Relaxed structures from a DFT study of Al(N(CH3)2)(Me-amd) adsorbed on Al/Ni-terminated NiAl(110)

They can include metastable forms and reference structures, such as a clean host or a free molecule. Learned potentials proposed many of the starting structures, and made any amorphous part.

A slab (Al57C6H15N3Ni56), relaxed in rev-vdW-DF2 with the first 56 atoms held:
137
Lattice="14.112 0 0 -4.704 11.6418 0 0 0 25" pbc="T T F"
Ni 0 0 6
Ni 7.056 0 6
Al 4.704 0.832 6
Al 11.76 0.832 6
Ni 2.352 1.663 6
Ni 9.408 1.663 6
Al 0 2.495 6
Al 7.056 2.495 6
Ni 4.704 3.326 6
Ni 11.76 3.326 6
Al 2.352 4.158 6
Al 9.408 4.158 6
Ni 0 4.989 6
Ni 7.056 4.989 6
Al -2.352 5.821 6
Al 4.704 5.821 6
Ni 2.352 6.652 6
Ni 9.408 6.652 6
Al 0 7.484 6
Al 7.056 7.484 6
Ni -2.352 8.316 6
Ni 4.704 8.316 6
Al 2.352 9.147 6
Al 9.408 9.147 6
Ni 0 9.979 6
Ni 7.056 9.979 6
Al -2.352 10.81 6
Al 4.704 10.81 6
Ni 3.528 0 8.037
Ni 10.584 0 8.037
Al 1.176 0.832 8.037
Al 8.232 0.832 8.037
Ni 5.88 1.663 8.037
Ni 12.936 1.663 8.037
Al 3.528 2.495 8.037
Al 10.584 2.495 8.037
Ni 1.176 3.326 8.037
Ni 8.232 3.326 8.037
Al -1.176 4.158 8.037
Al 5.88 4.158 8.037
Ni 3.528 4.989 8.037
Ni 10.584 4.989 8.037
Al 1.176 5.821 8.037
Al 8.232 5.821 8.037
Ni -1.176 6.652 8.037
Ni 5.88 6.652 8.037
Al 3.528 7.484 8.037
Al 10.584 7.484 8.037
Ni 1.176 8.316 8.037
Ni 8.232 8.316 8.037
Al -1.176 9.147 8.037
Al 5.88 9.147 8.037
Ni -3.528 9.979 8.037
Ni 3.528 9.979 8.037
Al 1.176 10.81 8.037
Al 8.232 10.81 8.037
Ni 2.35 1.661 10.045
Ni 9.406 1.659 10.038
Ni 4.699 3.326 10.037
Ni 11.767 3.33 10.037
Ni 0.003 4.991 10.044
Ni 2.348 6.648 10.045
Al 7.06 7.49 10.045
Ni -2.352 8.318 10.038
Ni 4.708 8.303 10.044
Ni 0.001 9.98 10.045
Ni 7.059 9.979 10.041
Ni -4.702 11.64 10.042
Ni 2.35 11.639 10.047
Al 4.703 0.833 10.076
Al 11.762 0.835 10.072
Al 0.001 2.494 10.077
Al 7.05 2.499 10.06
Al 2.348 4.154 10.073
Al 9.412 4.154 10.072
Ni 7.078 5.02 10.088
Al -2.349 5.827 10.061
Al 4.7 5.813 10.064
Ni 9.383 6.638 10.083
Al 0.001 7.487 10.076
Al 2.35 9.145 10.071
Al 9.408 9.143 10.077
Al -2.351 10.81 10.076
Al 4.7 10.812 10.071
Ni 3.528 0.002 12.001
Ni 10.586 0.013 11.996
Ni 5.884 1.673 11.996
Ni 12.935 1.658 12.001
Ni 1.177 3.323 12.004
Ni 8.232 3.313 11.972
Ni 3.513 4.989 11.996
Ni 10.605 4.983 11.978
Ni -1.176 6.649 11.995
Ni 5.903 6.692 11.991
Ni 1.178 8.319 12.006
Ni 8.191 8.286 11.998
Ni -3.528 9.98 12.002
Ni 3.512 9.986 11.999
Al 5.873 4.174 12.143
Al 10.588 7.489 12.15
Al 5.854 9.182 12.15
Al 1.176 0.831 12.199
Al 8.233 0.833 12.196
Al 3.531 2.496 12.197
Al 10.583 2.501 12.196
Al -1.171 4.153 12.197
Al 1.172 5.823 12.197
Al 3.531 7.49 12.171
Al -1.178 9.146 12.198
Al 1.17 10.816 12.199
Al 8.233 10.802 12.173
Al 8.293 5.759 12.502
Al 6.541 7.161 14.207
N 8.045 5.984 14.538
H 6.823 4.255 14.799
H 9.402 7.607 14.775
H 3.854 5.337 15.041
H 8.536 4.02 15.213
H 10.077 6.007 15.197
C 9.171 6.636 15.241
H 7.934 10.116 15.192
C 7.699 4.739 15.257
H 6.303 10.803 15.34
N 6.451 8.675 15.407
N 5.098 6.943 15.483
H 2.977 6.761 15.628
C 6.966 9.995 15.7
C 3.903 6.173 15.754
C 5.315 8.184 15.932
H 3.74 9.587 16.164
H 7.464 4.958 16.313
H 8.911 6.814 16.3
H 3.912 5.75 16.775
C 4.386 8.961 16.805
H 7.137 10.136 16.782
H 3.743 8.301 17.399
H 4.938 9.633 17.474

A slab (Al57C6H15N3Ni56), relaxed in rev-vdW-DF2 with the first 56 atoms held:
137
Lattice="14.112 0 0 -4.704 11.6418 0 0 0 25" pbc="T T F"
Ni 0 0 6
Ni 7.056 0 6
Al 4.704 0.832 6
Al 11.76 0.832 6
Ni 2.352 1.663 6
Ni 9.408 1.663 6
Al 0 2.495 6
Al 7.056 2.495 6
Ni 4.704 3.326 6
Ni 11.76 3.326 6
Al 2.352 4.158 6
Al 9.408 4.158 6
Ni 0 4.989 6
Ni 7.056 4.989 6
Al -2.352 5.821 6
Al 4.704 5.821 6
Ni 2.352 6.652 6
Ni 9.408 6.652 6
Al 0 7.484 6
Al 7.056 7.484 6
Ni -2.352 8.316 6
Ni 4.704 8.316 6
Al 2.352 9.147 6
Al 9.408 9.147 6
Ni 0 9.979 6
Ni 7.056 9.979 6
Al -2.352 10.81 6
Al 4.704 10.81 6
Ni 3.528 0 8.037
Ni 10.584 0 8.037
Al 1.176 0.832 8.037
Al 8.232 0.832 8.037
Ni 5.88 1.663 8.037
Ni 12.936 1.663 8.037
Al 3.528 2.495 8.037
Al 10.584 2.495 8.037
Ni 1.176 3.326 8.037
Ni 8.232 3.326 8.037
Al -1.176 4.158 8.037
Al 5.88 4.158 8.037
Ni 3.528 4.989 8.037
Ni 10.584 4.989 8.037
Al 1.176 5.821 8.037
Al 8.232 5.821 8.037
Ni -1.176 6.652 8.037
Ni 5.88 6.652 8.037
Al 3.528 7.484 8.037
Al 10.584 7.484 8.037
Ni 1.176 8.316 8.037
Ni 8.232 8.316 8.037
Al -1.176 9.147 8.037
Al 5.88 9.147 8.037
Ni -3.528 9.979 8.037
Ni 3.528 9.979 8.037
Al 1.176 10.81 8.037
Al 8.232 10.81 8.037
Ni 7.059 0.002 10.044
Ni 9.405 1.658 10.045
Al 0.003 2.5 10.045
Ni 4.703 3.329 10.038
Ni 11.764 3.315 10.044
Ni 0.004 4.988 10.041
Ni 7.056 4.991 10.045
Ni 2.355 6.65 10.041
Ni 9.406 6.649 10.047
Ni -2.354 8.311 10.038
Ni 4.702 8.314 10.045
Ni 0.008 9.982 10.037
Ni 7.051 9.98 10.037
Ni 0.023 0.03 10.089
Al 4.707 0.838 10.059
Al 11.759 0.826 10.068
Ni 2.326 1.648 10.084
Al 7.057 2.497 10.076
Al 2.351 4.152 10.079
Al 9.405 4.156 10.071
Al 4.705 5.821 10.076
Al 11.755 5.823 10.071
Al 0.002 7.488 10.07
Al 7.055 7.486 10.076
Al 2.354 9.146 10.077
Al 9.401 9.151 10.059
Al -2.347 10.805 10.072
Al 4.702 10.808 10.074
Ni 10.572 0.003 11.999
Ni 5.879 1.66 11.995
Ni 12.966 1.709 12.001
Ni 1.125 3.29 12.005
Ni 8.233 3.33 12.005
Ni 3.528 4.992 12.003
Ni 10.566 4.997 11.999
Ni -1.173 6.669 11.994
Ni 5.88 6.656 12.001
Ni 1.175 8.311 12.001
Ni 8.236 8.326 11.996
Ni -3.529 9.96 11.97
Ni 3.529 9.976 12.004
Ni -1.149 11.635 11.975
Al 3.529 2.501 12.149
Al -1.205 4.201 12.144
Al 8.225 10.828 12.145
Al 8.229 0.834 12.198
Al 10.588 2.502 12.171
Al 5.878 4.157 12.198
Al 1.178 5.812 12.168
Al 8.225 5.828 12.2
Al 3.528 7.484 12.199
Al 10.584 7.484 12.197
Al -1.176 9.155 12.196
Al 5.884 9.15 12.198
Al 1.183 10.806 12.197
Al 1.243 0.759 12.498
Al -0.414 2.249 14.197
N 1.014 0.983 14.535
H 2.473 2.514 14.784
H 9.08 10.988 14.798
H 10.936 0.546 15.082
H 3.044 0.871 15.191
C 2.18 1.556 15.242
H 1.133 5.125 15.165
H -3.335 10.626 15.193
C -4.117 11.404 15.249
H -0.459 5.896 15.317
N -0.42 3.765 15.399
N 12.249 2.107 15.483
H 10.119 2.036 15.59
C 0.164 5.059 15.679
C 11.012 1.409 15.76
C 12.532 3.338 15.926
H 10.986 4.773 16.145
H 1.932 1.742 16.302
H -4.327 11.632 16.309
H 10.98 1.032 16.797
C 11.641 4.164 16.793
H 0.349 5.197 16.758
H 11.003 3.537 17.427
H -1.892 4.852 17.42

A slab (Al57C6H15N3Ni56), relaxed in rev-vdW-DF2 with the first 56 atoms held:
137
Lattice="14.112 0 0 -4.704 11.6418 0 0 0 25" pbc="T T F"
Ni 0 0 6
Ni 7.056 0 6
Al 4.704 0.832 6
Al 11.76 0.832 6
Ni 2.352 1.663 6
Ni 9.408 1.663 6
Al 0 2.495 6
Al 7.056 2.495 6
Ni 4.704 3.326 6
Ni 11.76 3.326 6
Al 2.352 4.158 6
Al 9.408 4.158 6
Ni 0 4.989 6
Ni 7.056 4.989 6
Al -2.352 5.821 6
Al 4.704 5.821 6
Ni 2.352 6.652 6
Ni 9.408 6.652 6
Al 0 7.484 6
Al 7.056 7.484 6
Ni -2.352 8.316 6
Ni 4.704 8.316 6
Al 2.352 9.147 6
Al 9.408 9.147 6
Ni 0 9.979 6
Ni 7.056 9.979 6
Al -2.352 10.81 6
Al 4.704 10.81 6
Ni 3.528 0 8.037
Ni 10.584 0 8.037
Al 1.176 0.832 8.037
Al 8.232 0.832 8.037
Ni 5.88 1.663 8.037
Ni 12.936 1.663 8.037
Al 3.528 2.495 8.037
Al 10.584 2.495 8.037
Ni 1.176 3.326 8.037
Ni 8.232 3.326 8.037
Al -1.176 4.158 8.037
Al 5.88 4.158 8.037
Ni 3.528 4.989 8.037
Ni 10.584 4.989 8.037
Al 1.176 5.821 8.037
Al 8.232 5.821 8.037
Ni -1.176 6.652 8.037
Ni 5.88 6.652 8.037
Al 3.528 7.484 8.037
Al 10.584 7.484 8.037
Ni 1.176 8.316 8.037
Ni 8.232 8.316 8.037
Al -1.176 9.147 8.037
Al 5.88 9.147 8.037
Ni -3.528 9.979 8.037
Ni 3.528 9.979 8.037
Al 1.176 10.81 8.037
Al 8.232 10.81 8.037
Ni 0.002 0.005 10.038
Ni 7.058 0.002 10.045
Ni 2.354 1.666 10.047
Ni 9.405 1.666 10.042
Ni 4.703 3.325 10.045
Ni 11.756 3.327 10.041
Ni -0.004 5.001 10.044
Ni 7.057 4.987 10.038
Al 11.757 5.815 10.045
Ni 2.356 6.657 10.045
Ni 4.701 8.314 10.044
Ni 0.005 9.978 10.037
Ni 7.049 9.975 10.037
Al 4.705 0.83 10.076
Al 11.758 0.828 10.071
Al 0.005 2.493 10.071
Al 7.055 2.495 10.076
Al 2.354 4.16 10.071
Al 9.409 4.163 10.078
Al 4.703 5.818 10.076
Ni 9.433 6.667 10.083
Al 0.003 7.491 10.066
Al 7.053 7.478 10.06
Ni -2.375 8.285 10.089
Al 2.355 9.15 10.074
Al 9.404 9.152 10.072
Al -2.345 10.806 10.059
Al 4.702 10.812 10.077
Ni 10.585 0.005 12.001
Ni 12.933 1.648 11.995
Ni 5.88 1.661 12.001
Ni 1.193 3.318 11.999
Ni 8.232 3.324 12.003
Ni 3.526 4.985 12.005
Ni 10.631 5.023 12.002
Ni -1.202 6.61 11.995
Ni 5.881 6.656 11.995
Ni 1.189 8.314 11.998
Ni 8.208 8.322 11.976
Ni -3.527 9.995 11.971
Ni 3.527 9.981 12.004
Ni -1.18 11.632 11.996
Al -1.149 4.119 12.147
Al -1.169 9.13 12.143
Al 1.175 0.831 12.197
Al 8.232 0.832 12.199
Al 3.535 2.488 12.199
Al 10.583 2.504 12.171
Al 5.882 4.159 12.198
Al 1.173 5.814 12.171
Al 8.23 5.815 12.15
Al 3.532 7.482 12.197
Al 5.874 9.152 12.197
Al 1.173 10.808 12.198
Al 8.232 10.803 12.197
Al 10.521 7.552 12.5
Al -1.885 6.106 14.201
N 10.761 7.329 14.537
H 9.349 5.756 14.784
H -2.061 9.009 14.797
H 0.841 7.871 15.054
H 10.764 3.187 15.178
C 9.614 6.721 15.244
H 8.73 7.381 15.196
H 10.346 9.315 15.199
H 12.377 2.46 15.326
C -2.96 8.563 15.251
N -1.832 4.59 15.402
N -0.438 6.288 15.481
H 1.687 6.418 15.616
C 11.733 3.281 15.688
C 0.776 7.026 15.755
C -0.685 5.052 15.926
H 0.903 3.663 16.148
H 9.868 6.54 16.304
H -2.739 8.34 16.31
H 11.556 3.141 16.769
C 0.231 4.254 16.795
H 0.782 7.434 16.782
H -0.327 3.552 17.425
H 0.851 4.901 17.427

A slab (Al57C6H15N3Ni56), relaxed in rev-vdW-DF2 with the first 56 atoms held:
137
Lattice="14.112 0 0 -4.704 11.6418 0 0 0 25" pbc="T T F"
Ni 0 0 6
Ni 7.056 0 6
Al 4.704 0.832 6
Al 11.76 0.832 6
Ni 2.352 1.663 6
Ni 9.408 1.663 6
Al 0 2.495 6
Al 7.056 2.495 6
Ni 4.704 3.326 6
Ni 11.76 3.326 6
Al 2.352 4.158 6
Al 9.408 4.158 6
Ni 0 4.989 6
Ni 7.056 4.989 6
Al -2.352 5.821 6
Al 4.704 5.821 6
Ni 2.352 6.652 6
Ni 9.408 6.652 6
Al 0 7.484 6
Al 7.056 7.484 6
Ni -2.352 8.316 6
Ni 4.704 8.316 6
Al 2.352 9.147 6
Al 9.408 9.147 6
Ni 0 9.979 6
Ni 7.056 9.979 6
Al -2.352 10.81 6
Al 4.704 10.81 6
Ni 3.528 0 8.037
Ni 10.584 0 8.037
Al 1.176 0.832 8.037
Al 8.232 0.832 8.037
Ni 5.88 1.663 8.037
Ni 12.936 1.663 8.037
Al 3.528 2.495 8.037
Al 10.584 2.495 8.037
Ni 1.176 3.326 8.037
Ni 8.232 3.326 8.037
Al -1.176 4.158 8.037
Al 5.88 4.158 8.037
Ni 3.528 4.989 8.037
Ni 10.584 4.989 8.037
Al 1.176 5.821 8.037
Al 8.232 5.821 8.037
Ni -1.176 6.652 8.037
Ni 5.88 6.652 8.037
Al 3.528 7.484 8.037
Al 10.584 7.484 8.037
Ni 1.176 8.316 8.037
Ni 8.232 8.316 8.037
Al -1.176 9.147 8.037
Al 5.88 9.147 8.037
Ni -3.528 9.979 8.037
Ni 3.528 9.979 8.037
Al 1.176 10.81 8.037
Al 8.232 10.81 8.037
Ni 2.35 1.661 10.045
Ni 9.406 1.659 10.038
Ni 4.699 3.327 10.037
Ni 11.767 3.33 10.037
Ni 0.003 4.991 10.044
Ni 2.348 6.648 10.045
Al 7.059 7.49 10.046
Ni -2.353 8.319 10.038
Ni 4.708 8.304 10.044
Ni 0.001 9.98 10.045
Ni 7.059 9.979 10.041
Ni -4.702 11.639 10.042
Ni 2.35 11.639 10.047
Al 4.703 0.833 10.076
Al 11.762 0.836 10.071
Al 0.002 2.494 10.077
Al 7.05 2.499 10.059
Al 2.349 4.155 10.074
Al 9.412 4.154 10.072
Ni 7.078 5.02 10.089
Al -2.349 5.827 10.06
Al 4.701 5.814 10.066
Ni 9.383 6.638 10.083
Al 0.001 7.487 10.076
Al 2.35 9.145 10.071
Al 9.408 9.142 10.078
Al -2.351 10.81 10.076
Al 4.699 10.812 10.071
Ni 3.528 0.003 12.001
Ni 10.586 0.014 11.995
Ni 5.884 1.673 11.996
Ni 12.935 1.658 12.001
Ni 1.177 3.324 12.004
Ni 8.231 3.312 11.972
Ni 3.514 4.99 11.998
Ni 10.607 4.983 11.977
Ni -1.177 6.649 11.995
Ni 5.906 6.695 11.996
Ni 1.178 8.32 12.005
Ni 8.186 8.284 12.002
Ni -3.528 9.981 12.003
Ni 3.511 9.987 11.999
Al 5.873 4.175 12.144
Al 10.587 7.49 12.15
Al 5.853 9.185 12.148
Al 1.175 0.831 12.199
Al 8.232 0.833 12.197
Al 3.531 2.497 12.198
Al 10.583 2.502 12.197
Al -1.171 4.154 12.197
Al 1.172 5.823 12.197
Al 3.531 7.491 12.172
Al -1.178 9.146 12.198
Al 1.169 10.817 12.199
Al 8.233 10.801 12.172
Al 8.295 5.755 12.503
Al 6.58 7.193 14.205
N 8.055 5.98 14.539
H 6.781 4.289 14.8
H 9.454 7.565 14.783
H 3.86 5.416 15.053
H 8.488 4 15.209
H 10.086 5.946 15.199
C 9.197 6.6 15.245
H 8.027 10.12 15.187
C 7.674 4.745 15.256
H 6.408 10.835 15.33
N 6.52 8.707 15.409
N 5.134 7.001 15.485
H 3.011 6.86 15.631
C 7.057 10.019 15.695
C 3.925 6.255 15.761
C 5.375 8.238 15.934
H 3.793 9.632 16.16
H 7.447 4.968 16.314
H 8.941 6.781 16.305
H 3.926 5.84 16.784
C 4.456 9.03 16.804
H 7.23 10.162 16.776
H 3.829 8.379 17.425
H 5.014 9.722 17.447
